Relaxed structures from a DFT study of these cases:
- a single Ru adatom on α-cristobalite SiO2(101) with 4.9 F per nm²
- a 2-atom Ru cluster on α-cristobalite SiO2(101) with 4.9 F per nm²
- a 3-atom Ru cluster on α-cristobalite SiO2(101) with 4.9 F per nm²
- a 4-atom Ru cluster on α-cristobalite SiO2(101) with 4.9 F per nm²
- a 5-atom Ru cluster on α-cristobalite SiO2(101) with 4.9 F per nm²
- a 6-atom Ru cluster on α-cristobalite SiO2(101) with 4.9 F per nm²

They can include metastable forms and reference structures, such as a clean host or a free molecule. Learned potentials proposed many of the starting structures, and made any amorphous part.

A slab (F8H8O56Ru4Si32), relaxed in r2SCAN+rVV10 with the first 40 atoms held:
108
Lattice="12.8567 0 0 -2.0524 12.6918 0 0 0 26.7" pbc="T T F"
H 7.08 2.814 2
H 3.353 5.987 2
H -0.375 9.16 2
H 8.755 12.333 2
H 1.73 0.184 2.474
H 10.859 3.357 2.474
H 7.132 6.53 2.474
H 3.405 9.703 2.474
O 5.86 1.102 3.332
O 2.133 4.275 3.332
O 11.262 7.448 3.332
O 7.535 10.621 3.332
Si 6.589 2.542 3.355
Si 2.862 5.715 3.355
Si -0.866 8.888 3.355
Si 8.264 12.061 3.355
Si 2.254 0.294 3.843
O 9.267 0.518 3.774
Si 11.383 3.467 3.843
O 5.539 3.691 3.774
Si 7.656 6.64 3.843
O 1.812 6.864 3.774
Si 3.929 9.813 3.843
O 10.941 10.037 3.774
O 0 2.816 3.898
O 9.129 5.989 3.898
O 5.402 9.162 3.898
O 1.675 12.335 3.898
Si 5.232 0.017 4.345
O 2.383 1.84 4.29
Si 1.505 3.19 4.345
O 11.512 5.013 4.29
Si 10.634 6.363 4.345
O 7.785 8.186 4.29
Si 6.907 9.536 4.345
O 4.058 11.359 4.29
O 7.806 2.578 4.414
O 4.078 5.75 4.414
O 0.351 8.923 4.414
O 9.48 12.096 4.414
Si 9.102 1.719 4.844
Si 5.372 4.888 4.846
Si 1.651 8.067 4.838
Si 10.78 11.239 4.849
O 10.405 2.676 4.867
O 6.678 5.846 4.866
O 2.956 9.019 4.867
O -0.774 12.193 4.865
O 5.272 0.662 5.825
O 1.516 3.848 5.81
O 10.688 6.973 5.849
O 6.937 10.142 5.843
O 8.904 1.122 6.329
O 5.147 4.282 6.318
O 1.453 7.483 6.329
O 10.599 10.649 6.342
Si 1.096 3.565 7.338
Si 10.166 6.691 7.348
Si 4.786 0.438 7.353
O 0.373 2.125 7.412
O 9.444 5.253 7.367
O 5.779 8.41 7.44
Si 6.462 9.87 7.359
O 2.023 11.669 7.379
O 7.303 3.748 7.744
O 11.08 0.644 7.751
Si 9.591 1.25 7.788
O 3.786 1.575 7.823
Si 5.799 4.356 7.791
O 0.009 4.697 7.774
O 3.588 6.992 7.815
Si 2.12 7.658 7.787
O 9.118 7.837 7.779
O -0.117 10.169 7.837
Si -1.605 10.798 7.818
O 5.391 10.986 7.8
O 5.97 5.921 8.228
O 2.275 9.201 8.22
O 6.071 0.448 8.342
Si 12.551 0.998 8.33
O 9.692 2.797 8.253
O 2.376 3.721 8.279
Si 8.771 4.111 8.275
Si 5.092 7.253 8.309
Si 1.378 10.54 8.308
O -1.5 12.332 8.284
O 11.383 6.733 8.422
O 7.722 9.964 8.363
O 8.675 0.425 8.828
Si -0.131 5.93 8.781
O 1.149 6.898 8.832
Si 8.989 9.076 8.805
O 10.325 9.963 8.843
Si 5.268 12.249 8.798
O 4.929 3.55 8.856
Si 3.428 2.676 9.022
F 2.206 1.557 9.673
F 12.355 1.518 9.802
F 8.675 4.636 9.763
F 5.058 7.756 9.837
F 1.373 11.026 9.806
F -0.216 5.374 10.279
F 8.738 8.522 10.253
F 5.021 11.725 10.259
Ru 2.158 4.772 11.154
Ru 4.053 5.913 11.181
Ru 3.321 2.803 11.325
Ru 5.242 4.005 11.329

A slab (F8H8O56Ru4Si32), relaxed in PBEsol with the first 40 atoms held:
108
Lattice="12.8567 0 0 -2.0524 12.6918 0 0 0 26.7" pbc="T T F"
H 7.08 2.814 2
H 3.353 5.987 2
H -0.375 9.16 2
H 8.755 12.333 2
H 1.73 0.184 2.474
H 10.859 3.357 2.474
H 7.132 6.53 2.474
H 3.405 9.703 2.474
O 5.86 1.102 3.332
O 2.133 4.275 3.332
O 11.262 7.448 3.332
O 7.535 10.621 3.332
Si 6.589 2.542 3.355
Si 2.862 5.715 3.355
Si -0.866 8.888 3.355
Si 8.264 12.061 3.355
Si 2.254 0.294 3.843
O 9.267 0.518 3.774
Si 11.383 3.467 3.843
O 5.539 3.691 3.774
Si 7.656 6.64 3.843
O 1.812 6.864 3.774
Si 3.929 9.813 3.843
O 10.941 10.037 3.774
O 0 2.816 3.898
O 9.129 5.989 3.898
O 5.402 9.162 3.898
O 1.675 12.335 3.898
Si 5.232 0.017 4.345
O 2.383 1.84 4.29
Si 1.505 3.19 4.345
O 11.512 5.013 4.29
Si 10.634 6.363 4.345
O 7.785 8.186 4.29
Si 6.907 9.536 4.345
O 4.058 11.359 4.29
O 7.806 2.578 4.414
O 4.078 5.75 4.414
O 0.351 8.923 4.414
O 9.48 12.096 4.414
Si 1.654 8.067 4.85
Si 9.105 1.719 4.856
O 10.412 2.678 4.883
Si 5.376 4.887 4.859
O 6.684 5.848 4.882
O 2.963 9.021 4.885
Si 10.782 11.238 4.861
O -0.768 12.195 4.882
O 5.264 0.657 5.838
O 1.515 3.84 5.824
O 10.688 6.969 5.86
O 6.934 10.132 5.857
O 5.152 4.29 6.345
O 8.904 1.125 6.351
O 1.454 7.486 6.351
O 10.599 10.651 6.363
Si 4.784 0.45 7.379
Si 1.097 3.572 7.363
O 9.444 5.258 7.407
Si 10.17 6.699 7.37
Si 6.463 9.875 7.383
O 2.014 11.681 7.428
O 0.365 2.132 7.459
O 5.774 8.415 7.492
O 11.083 0.629 7.784
Si 9.594 1.255 7.817
O 3.784 1.598 7.849
O 7.31 3.743 7.784
Si 5.806 4.366 7.828
O 0.007 4.713 7.789
Si 2.122 7.668 7.817
O 9.116 7.852 7.793
Si -1.602 10.802 7.846
O 5.387 11.001 7.813
O 3.587 6.981 7.855
O -0.115 10.156 7.869
O 9.714 2.803 8.293
O 2.379 3.742 8.31
Si 8.778 4.115 8.328
O 5.987 5.931 8.28
O 2.296 9.213 8.257
O -1.48 12.339 8.322
O 6.075 0.473 8.371
Si 12.55 0.997 8.381
Si 5.088 7.256 8.37
O 7.726 9.988 8.393
Si 1.377 10.543 8.361
O 11.385 6.757 8.455
Si -0.129 5.94 8.816
Si 8.989 9.084 8.837
Si 5.268 12.257 8.829
O 8.681 0.436 8.873
O 4.938 3.562 8.911
O 1.15 6.92 8.879
O 10.33 9.975 8.889
Si 3.428 2.692 9.064
F 2.225 1.554 9.738
F 8.688 4.63 9.828
F 12.347 1.498 9.867
F 5.048 7.767 9.907
F 1.362 11.008 9.873
F -0.226 5.381 10.322
F 8.731 8.524 10.29
F 5.014 11.727 10.295
Ru 2.154 4.814 11.195
Ru 4.04 5.929 11.227
Ru 3.298 2.859 11.366
Ru 5.202 4.044 11.382

A slab (F8H8O56Ru4Si32), relaxed in rev-vdW-DF2 with the first 40 atoms held:
108
Lattice="12.8567 0 0 -2.0524 12.6918 0 0 0 26.7" pbc="T T F"
H 7.08 2.814 2
H 3.353 5.987 2
H -0.375 9.16 2
H 8.755 12.333 2
H 1.73 0.184 2.474
H 10.859 3.357 2.474
H 7.132 6.53 2.474
H 3.405 9.703 2.474
O 5.86 1.102 3.332
O 2.133 4.275 3.332
O 11.262 7.448 3.332
O 7.535 10.621 3.332
Si 6.589 2.542 3.355
Si 2.862 5.715 3.355
Si -0.866 8.888 3.355
Si 8.264 12.061 3.355
Si 2.254 0.294 3.843
O 9.267 0.518 3.774
Si 11.383 3.467 3.843
O 5.539 3.691 3.774
Si 7.656 6.64 3.843
O 1.812 6.864 3.774
Si 3.929 9.813 3.843
O 10.941 10.037 3.774
O 0 2.816 3.898
O 9.129 5.989 3.898
O 5.402 9.162 3.898
O 1.675 12.335 3.898
Si 5.232 0.017 4.345
O 2.383 1.84 4.29
Si 1.505 3.19 4.345
O 11.512 5.013 4.29
Si 10.634 6.363 4.345
O 7.785 8.186 4.29
Si 6.907 9.536 4.345
O 4.058 11.359 4.29
O 7.806 2.578 4.414
O 4.078 5.75 4.414
O 0.351 8.923 4.414
O 9.48 12.096 4.414
Si 9.103 1.716 4.861
O 10.415 2.675 4.894
Si 5.375 4.885 4.868
O 6.687 5.848 4.891
Si 1.651 8.06 4.858
O 2.961 9.02 4.893
Si 10.782 11.234 4.87
O -0.767 12.197 4.891
O 5.238 0.665 5.842
O 1.537 3.858 5.82
O 6.932 10.165 5.849
O 10.684 6.984 5.857
O 1.439 7.437 6.343
O 8.882 1.113 6.351
O 5.16 4.277 6.354
O 10.607 10.633 6.371
Si 1.038 3.579 7.331
Si 4.694 0.439 7.36
O 0.31 2.127 7.372
O 9.367 5.281 7.359
Si 10.117 6.719 7.355
O 5.673 8.44 7.386
Si 6.39 9.896 7.355
O 1.926 11.666 7.385
O -0.062 4.72 7.731
O 11.024 0.601 7.838
Si 9.543 1.262 7.831
O 3.647 1.583 7.807
Si 2.099 7.616 7.819
O 9.075 7.893 7.76
O 5.321 11.045 7.77
O 7.274 3.727 7.88
Si 5.788 4.399 7.853
O 3.557 6.91 7.889
Si -1.627 10.802 7.874
O -0.155 10.123 7.968
O 2.287 9.179 8.197
Si 12.517 1.003 8.335
O 9.708 2.822 8.266
Si 8.767 4.137 8.335
O 5.984 5.968 8.266
O -1.481 12.365 8.284
O 5.957 0.482 8.395
O 2.276 3.727 8.354
Si 5.064 7.291 8.351
O 7.62 9.976 8.415
Si 1.372 10.508 8.362
O 11.316 6.748 8.466
Si -0.193 5.921 8.801
Si 8.917 9.102 8.836
Si 5.18 12.277 8.821
O 8.58 0.485 8.88
O 4.848 3.641 8.913
O 1.098 6.888 8.877
O 10.237 10.031 8.899
Si 3.461 2.74 9.006
F 12.428 1.595 9.808
F 8.775 4.682 9.829
F 5.056 7.824 9.85
F 1.491 10.971 9.871
F -0.299 5.275 10.274
F 8.681 8.497 10.28
F 4.94 11.716 10.284
F 1.897 0.249 11.074
Ru 2.776 1.945 11.06
Ru 1.873 4.044 11.291
Ru 4.705 2.773 11.977
Ru 3.767 4.771 12.201

A slab (F8H8O56Ru4Si32, net moment 4 μB), relaxed in PBEsol with the first 40 atoms held:
108
Lattice="12.8567 0 0 -2.0524 12.6918 0 0 0 26.7" pbc="T T F"
H 7.08 2.814 2
H 3.353 5.987 2
H -0.375 9.16 2
H 8.755 12.333 2
H 1.73 0.184 2.474
H 10.859 3.357 2.474
H 7.132 6.53 2.474
H 3.405 9.703 2.474
O 5.86 1.102 3.332
O 2.133 4.275 3.332
O 11.262 7.448 3.332
O 7.535 10.621 3.332
Si 6.589 2.542 3.355
Si 2.862 5.715 3.355
Si -0.866 8.888 3.355
Si 8.264 12.061 3.355
Si 2.254 0.294 3.843
O 9.267 0.518 3.774
Si 11.383 3.467 3.843
O 5.539 3.691 3.774
Si 7.656 6.64 3.843
O 1.812 6.864 3.774
Si 3.929 9.813 3.843
O 10.941 10.037 3.774
O 0 2.816 3.898
O 9.129 5.989 3.898
O 5.402 9.162 3.898
O 1.675 12.335 3.898
Si 5.232 0.017 4.345
O 2.383 1.84 4.29
Si 1.505 3.19 4.345
O 11.512 5.013 4.29
Si 10.634 6.363 4.345
O 7.785 8.186 4.29
Si 6.907 9.536 4.345
O 4.058 11.359 4.29
O 7.806 2.578 4.414
O 4.078 5.75 4.414
O 0.351 8.923 4.414
O 9.48 12.096 4.414
Si 9.105 1.72 4.853
O 10.413 2.674 4.884
Si 5.377 4.888 4.861
O 6.685 5.849 4.881
Si 1.653 8.063 4.857
O 2.96 9.023 4.883
Si 10.782 11.237 4.859
O -0.767 12.193 4.883
O 5.266 0.657 5.83
O 1.547 3.802 5.848
O 10.671 6.982 5.847
O 6.928 10.172 5.847
O 8.884 1.132 6.349
O 5.176 4.296 6.354
O 1.46 7.478 6.356
O 10.588 10.646 6.356
Si 4.745 0.444 7.347
Si 1.078 3.581 7.389
O 9.398 5.27 7.375
Si 10.143 6.707 7.353
O 5.689 8.444 7.368
Si 6.429 9.88 7.359
O 1.978 11.68 7.428
O 0.316 2.15 7.468
O 11.052 0.627 7.782
Si 9.58 1.281 7.808
O 3.743 1.617 7.755
Si 5.798 4.439 7.845
O 0.006 4.75 7.752
Si 2.092 7.647 7.844
O 9.082 7.86 7.767
Si -1.634 10.801 7.845
O 5.366 11.007 7.848
O 7.275 3.76 7.899
O 3.559 6.962 7.911
O -0.149 10.153 7.891
O 6.043 0.495 8.331
O 9.7 2.825 8.278
O 5.988 6.002 8.258
O 2.27 9.207 8.251
O -1.505 12.343 8.306
Si 12.519 0.998 8.377
O 2.307 3.698 8.426
Si 8.776 4.147 8.351
O 11.36 6.779 8.418
Si 5.069 7.322 8.351
O 7.664 9.954 8.404
Si 1.35 10.53 8.361
Si -0.176 5.937 8.832
Si 8.953 9.073 8.831
Si 5.247 12.308 8.789
O 8.657 0.468 8.872
O 4.816 3.72 8.906
O 1.108 6.917 8.897
O 10.275 9.994 8.88
Si 3.359 2.576 9.051
F 2.115 1.535 9.663
F 8.777 4.683 9.84
F 5.097 7.867 9.837
F 12.311 1.461 9.876
F 1.353 11.012 9.87
F -0.39 5.351 10.281
F 8.718 8.506 10.283
F 4.928 11.87 10.311
Ru 4.853 2.849 10.799
Ru 5.522 0.75 11.499
Ru 3.066 1.626 11.709
Ru 4.664 1.828 13.276

A slab (F8H8O56Ru4Si32, net moment 4 μB), relaxed in rev-vdW-DF2 with the first 40 atoms held:
108
Lattice="12.8567 0 0 -2.0524 12.6918 0 0 0 26.7" pbc="T T F"
H 7.08 2.814 2
H 3.353 5.987 2
H -0.375 9.16 2
H 8.755 12.333 2
H 1.73 0.184 2.474
H 10.859 3.357 2.474
H 7.132 6.53 2.474
H 3.405 9.703 2.474
O 5.86 1.102 3.332
O 2.133 4.275 3.332
O 11.262 7.448 3.332
O 7.535 10.621 3.332
Si 6.589 2.542 3.355
Si 2.862 5.715 3.355
Si -0.866 8.888 3.355
Si 8.264 12.061 3.355
Si 2.254 0.294 3.843
O 9.267 0.518 3.774
Si 11.383 3.467 3.843
O 5.539 3.691 3.774
Si 7.656 6.64 3.843
O 1.812 6.864 3.774
Si 3.929 9.813 3.843
O 10.941 10.037 3.774
O 0 2.816 3.898
O 9.129 5.989 3.898
O 5.402 9.162 3.898
O 1.675 12.335 3.898
Si 5.232 0.017 4.345
O 2.383 1.84 4.29
Si 1.505 3.19 4.345
O 11.512 5.013 4.29
Si 10.634 6.363 4.345
O 7.785 8.186 4.29
Si 6.907 9.536 4.345
O 4.058 11.359 4.29
O 7.806 2.578 4.414
O 4.078 5.75 4.414
O 0.351 8.923 4.414
O 9.48 12.096 4.414
Si 9.102 1.716 4.859
O 10.415 2.672 4.894
Si 5.375 4.885 4.867
O 6.687 5.848 4.891
Si 1.651 8.06 4.864
O 2.961 9.022 4.892
Si 10.78 11.234 4.865
O -0.766 12.193 4.893
O 5.274 0.667 5.83
O 1.544 3.816 5.847
O 10.671 6.994 5.847
O 6.933 10.185 5.845
O 8.865 1.116 6.35
O 5.165 4.277 6.356
O 1.449 7.462 6.36
O 10.579 10.628 6.36
Si 4.731 0.439 7.34
O 9.391 5.252 7.342
Si 10.123 6.703 7.346
O 5.669 8.434 7.325
Si 6.405 9.878 7.347
O 0.306 2.13 7.437
Si 1.053 3.577 7.38
O 1.962 11.668 7.394
O 3.722 1.613 7.746
O -0.036 4.735 7.748
O 11.041 0.59 7.771
Si 9.568 1.254 7.811
Si 5.797 4.422 7.847
Si 2.087 7.625 7.85
O 9.045 7.846 7.76
O 5.329 11.001 7.827
O 7.273 3.73 7.898
O 3.555 6.932 7.915
O -0.155 10.124 7.9
Si -1.643 10.777 7.853
O 6.002 5.993 8.242
O 2.273 9.191 8.25
O 9.706 2.804 8.275
Si 8.78 4.129 8.335
Si 5.073 7.311 8.329
Si 1.351 10.518 8.348
O -1.506 12.325 8.309
O 6.01 0.487 8.355
Si 12.51 0.981 8.359
O 2.272 3.694 8.435
O 11.33 6.774 8.429
O 7.628 9.941 8.414
Si -0.205 5.924 8.836
Si 8.921 9.056 8.834
Si 5.218 12.287 8.797
O 8.636 0.448 8.876
O 4.804 3.719 8.913
O 1.091 6.895 8.899
O 10.252 9.972 8.882
Si 3.338 2.574 9.044
F 2.115 1.525 9.682
F 8.788 4.691 9.821
F 5.115 7.881 9.812
F 12.299 1.473 9.855
F 1.37 11.03 9.855
F -0.415 5.322 10.285
F 8.688 8.475 10.287
F 4.909 11.825 10.313
Ru 4.804 2.865 10.831
Ru 5.485 0.773 11.596
Ru 3.004 1.668 11.802
Ru 4.612 1.873 13.379

A slab (F8H8O56Ru5Si32), relaxed in r2SCAN+rVV10 with the first 40 atoms held:
109
Lattice="12.8567 0 0 -2.0524 12.6918 0 0 0 26.7" pbc="T T F"
H 7.08 2.814 2
H 3.353 5.987 2
H -0.375 9.16 2
H 8.755 12.333 2
H 1.73 0.184 2.474
H 10.859 3.357 2.474
H 7.132 6.53 2.474
H 3.405 9.703 2.474
O 5.86 1.102 3.332
O 2.133 4.275 3.332
O 11.262 7.448 3.332
O 7.535 10.621 3.332
Si 6.589 2.542 3.355
Si 2.862 5.715 3.355
Si -0.866 8.888 3.355
Si 8.264 12.061 3.355
Si 2.254 0.294 3.843
O 9.267 0.518 3.774
Si 11.383 3.467 3.843
O 5.539 3.691 3.774
Si 7.656 6.64 3.843
O 1.812 6.864 3.774
Si 3.929 9.813 3.843
O 10.941 10.037 3.774
O 0 2.816 3.898
O 9.129 5.989 3.898
O 5.402 9.162 3.898
O 1.675 12.335 3.898
Si 5.232 0.017 4.345
O 2.383 1.84 4.29
Si 1.505 3.19 4.345
O 11.512 5.013 4.29
Si 10.634 6.363 4.345
O 7.785 8.186 4.29
Si 6.907 9.536 4.345
O 4.058 11.359 4.29
O 7.806 2.578 4.414
O 4.078 5.75 4.414
O 0.351 8.923 4.414
O 9.48 12.096 4.414
Si 9.102 1.722 4.845
Si 5.379 4.883 4.85
Si 1.648 8.068 4.838
Si 10.777 11.238 4.845
O 10.414 2.666 4.864
O 6.674 5.852 4.865
O 2.954 9.019 4.868
O -0.774 12.193 4.868
O 5.269 0.657 5.828
O 1.526 3.82 5.839
O 10.68 6.962 5.848
O 6.953 10.191 5.825
O 8.885 1.124 6.326
O 5.207 4.224 6.312
O 1.419 7.496 6.329
O 10.577 10.646 6.333
Si 4.7 0.415 7.314
Si 0.981 3.576 7.336
O 5.616 8.501 7.267
Si 6.383 9.918 7.307
O 1.857 11.698 7.312
O 0.203 2.162 7.36
Si 10.137 6.71 7.351
O 9.482 5.254 7.451
O 3.674 1.592 7.716
O 9.112 7.911 7.706
O 5.335 11.071 7.723
Si 9.498 1.3 7.81
Si 5.819 4.448 7.8
O -0.03 4.766 7.761
Si 2.065 7.704 7.794
Si -1.683 10.821 7.825
O 10.965 0.604 7.87
O 3.513 7.021 7.851
O -0.214 10.156 7.917
O 7.292 3.838 7.963
O 5.873 6.03 8.079
Si 5.032 7.364 8.239
O 2.22 9.258 8.191
O -1.526 12.382 8.217
Si 12.459 1.004 8.303
O 9.659 2.838 8.253
Si 1.293 10.566 8.302
O 5.905 0.425 8.388
O 2.191 3.616 8.402
O 11.365 6.836 8.42
O 7.58 9.918 8.391
Si 8.703 4.386 8.627
O 8.525 0.51 8.833
Si 3.515 2.783 8.792
O 4.806 3.731 8.84
Si -0.175 6.002 8.775
O 1.107 6.955 8.848
Si 8.905 9.088 8.782
O 10.18 10.072 8.847
Si 5.166 12.273 8.786
F 8.05 5.807 9.381
F 5.112 7.886 9.725
F 12.471 1.533 9.791
F 1.351 11.11 9.778
F 3.31 2.178 10.228
F 8.716 8.49 10.226
F 4.952 11.689 10.23
F -0.247 5.434 10.273
Ru 9.723 3.268 10.376
Ru 8.662 5.235 11.421
Ru 10.992 4.617 11.729
Ru 8.339 2.949 12.191
Ru 9.644 4.239 13.478

A slab (F8H8O56Ru5Si32, net moment 2 μB), relaxed in r2SCAN+rVV10 with the first 40 atoms held:
109
Lattice="12.8567 0 0 -2.0524 12.6918 0 0 0 26.7" pbc="T T F"
H 7.08 2.814 2
H 3.353 5.987 2
H -0.375 9.16 2
H 8.755 12.333 2
H 1.73 0.184 2.474
H 10.859 3.357 2.474
H 7.132 6.53 2.474
H 3.405 9.703 2.474
O 5.86 1.102 3.332
O 2.133 4.275 3.332
O 11.262 7.448 3.332
O 7.535 10.621 3.332
Si 6.589 2.542 3.355
Si 2.862 5.715 3.355
Si -0.866 8.888 3.355
Si 8.264 12.061 3.355
Si 2.254 0.294 3.843
O 9.267 0.518 3.774
Si 11.383 3.467 3.843
O 5.539 3.691 3.774
Si 7.656 6.64 3.843
O 1.812 6.864 3.774
Si 3.929 9.813 3.843
O 10.941 10.037 3.774
O 0 2.816 3.898
O 9.129 5.989 3.898
O 5.402 9.162 3.898
O 1.675 12.335 3.898
Si 5.232 0.017 4.345
O 2.383 1.84 4.29
Si 1.505 3.19 4.345
O 11.512 5.013 4.29
Si 10.634 6.363 4.345
O 7.785 8.186 4.29
Si 6.907 9.536 4.345
O 4.058 11.359 4.29
O 7.806 2.578 4.414
O 4.078 5.75 4.414
O 0.351 8.923 4.414
O 9.48 12.096 4.414
Si 9.103 1.718 4.849
Si 5.376 4.896 4.843
Si 1.643 8.064 4.837
Si 10.778 11.236 4.848
O 10.408 2.675 4.867
O 6.687 5.839 4.864
O 2.946 9.019 4.865
O -0.776 12.195 4.865
O 5.282 0.661 5.829
O 1.555 3.821 5.833
O 10.673 6.983 5.839
O 6.966 10.167 5.827
O 8.917 1.131 6.342
O 5.183 4.301 6.333
O 1.377 7.474 6.317
O 10.601 10.643 6.34
Si 4.773 0.392 7.334
Si 1.071 3.561 7.346
Si 6.465 9.837 7.329
O 1.936 11.676 7.33
O 0.317 2.138 7.39
Si 10.229 6.743 7.369
O 5.828 8.376 7.373
O 9.559 5.279 7.473
O 3.671 7.003 7.481
Si 2.219 7.636 7.688
O 5.381 10.975 7.732
O 11.045 0.626 7.847
Si 9.556 1.249 7.824
O 3.773 1.571 7.788
O 7.344 3.833 7.775
Si 5.868 4.488 7.781
O 0.047 4.733 7.782
O 9.174 7.871 7.816
Si -1.61 10.799 7.817
O -0.138 10.135 7.861
O 2.304 9.198 8.11
O -1.459 12.357 8.219
Si 12.541 0.987 8.319
O 9.679 2.791 8.289
Si 8.819 4.148 8.342
O 5.997 6.018 8.269
O 11.526 6.863 8.341
Si 1.373 10.499 8.267
O 6.01 0.382 8.37
O 2.316 3.634 8.369
Si 4.996 7.397 8.439
O 7.714 9.99 8.35
O 8.606 0.424 8.835
Si 3.607 2.791 8.829
Si -0.065 5.983 8.782
O 1.314 6.859 8.835
Si 8.975 9.115 8.83
Si 5.241 12.189 8.775
O 4.938 3.709 8.869
O 10.297 10.035 8.865
F 12.534 1.502 9.804
F 8.713 4.644 9.832
F 1.446 10.976 9.766
F 4.995 11.564 10.203
F 3.378 2.237 10.276
F -0.232 5.493 10.267
F 8.723 8.574 10.277
Ru 5.107 5.966 10.457
Ru 4.4 8.405 10.458
Ru 2.768 6.76 10.731
Ru 5.521 7.561 12.271
Ru 3.848 6.091 12.603
F 6.79 8.227 13.478

A slab (F8H8O56Ru5Si32), relaxed in r2SCAN+rVV10 with the first 40 atoms held:
109
Lattice="12.8567 0 0 -2.0524 12.6918 0 0 0 26.7" pbc="T T F"
H 7.08 2.814 2
H 3.353 5.987 2
H -0.375 9.16 2
H 8.755 12.333 2
H 1.73 0.184 2.474
H 10.859 3.357 2.474
H 7.132 6.53 2.474
H 3.405 9.703 2.474
O 5.86 1.102 3.332
O 2.133 4.275 3.332
O 11.262 7.448 3.332
O 7.535 10.621 3.332
Si 6.589 2.542 3.355
Si 2.862 5.715 3.355
Si -0.866 8.888 3.355
Si 8.264 12.061 3.355
Si 2.254 0.294 3.843
O 9.267 0.518 3.774
Si 11.383 3.467 3.843
O 5.539 3.691 3.774
Si 7.656 6.64 3.843
O 1.812 6.864 3.774
Si 3.929 9.813 3.843
O 10.941 10.037 3.774
O 0 2.816 3.898
O 9.129 5.989 3.898
O 5.402 9.162 3.898
O 1.675 12.335 3.898
Si 5.232 0.017 4.345
O 2.383 1.84 4.29
Si 1.505 3.19 4.345
O 11.512 5.013 4.29
Si 10.634 6.363 4.345
O 7.785 8.186 4.29
Si 6.907 9.536 4.345
O 4.058 11.359 4.29
O 7.806 2.578 4.414
O 4.078 5.75 4.414
O 0.351 8.923 4.414
O 9.48 12.096 4.414
Si 9.103 1.719 4.844
Si 5.374 4.894 4.839
Si 1.647 8.062 4.849
Si 10.779 11.238 4.846
O 10.409 2.671 4.867
O 6.679 5.845 4.866
O 2.951 9.021 4.863
O -0.774 12.194 4.865
O 5.25 0.655 5.836
O 1.556 3.823 5.821
O 10.677 6.979 5.838
O 6.946 10.165 5.834
O 8.892 1.122 6.328
O 5.156 4.301 6.325
O 1.448 7.466 6.329
O 10.588 10.661 6.341
Si 4.761 0.344 7.339
Si 1.032 3.594 7.324
O 5.697 8.421 7.318
Si 6.421 9.862 7.327
O 1.986 11.597 7.337
O 0.338 2.132 7.396
O 9.466 5.292 7.415
Si 10.208 6.729 7.366
O 7.328 3.803 7.734
O 0.017 4.75 7.716
O 9.131 7.878 7.748
O 11.031 0.638 7.8
Si 9.541 1.26 7.801
O 3.699 1.459 7.842
Si 5.856 4.442 7.773
O 3.558 6.944 7.84
Si 2.07 7.59 7.814
Si -1.639 10.809 7.824
O 5.355 10.993 7.762
O -0.166 10.155 7.871
O 5.96 5.981 8.24
O 2.234 9.149 8.234
Si 12.514 1.002 8.305
O 9.652 2.794 8.272
O 2.324 3.642 8.309
Si 8.796 4.153 8.32
Si 5.056 7.31 8.29
Si 1.347 10.481 8.306
O -1.497 12.361 8.259
O 6.004 0.408 8.365
O 11.432 6.828 8.4
O 7.641 9.92 8.38
O 8.614 0.43 8.826
Si 3.584 2.77 8.755
O 4.936 3.619 8.82
O 1.11 6.827 8.847
Si 8.954 9.082 8.8
O 10.243 10.043 8.85
Si 5.232 12.221 8.797
Si -0.368 5.711 9.001
F 11.241 4.646 9.57
F 12.44 1.522 9.796
F 8.592 4.635 9.805
F 5.059 7.87 9.761
F 1.373 11.042 9.779
F 8.74 8.514 10.247
F 4.997 11.676 10.249
F 3.286 2.353 10.278
Ru 1.108 5.917 10.774
Ru 1.847 3.857 11.488
Ru -0.562 4.257 11.491
Ru 0.127 6.164 12.841
Ru 0.905 4.167 13.491
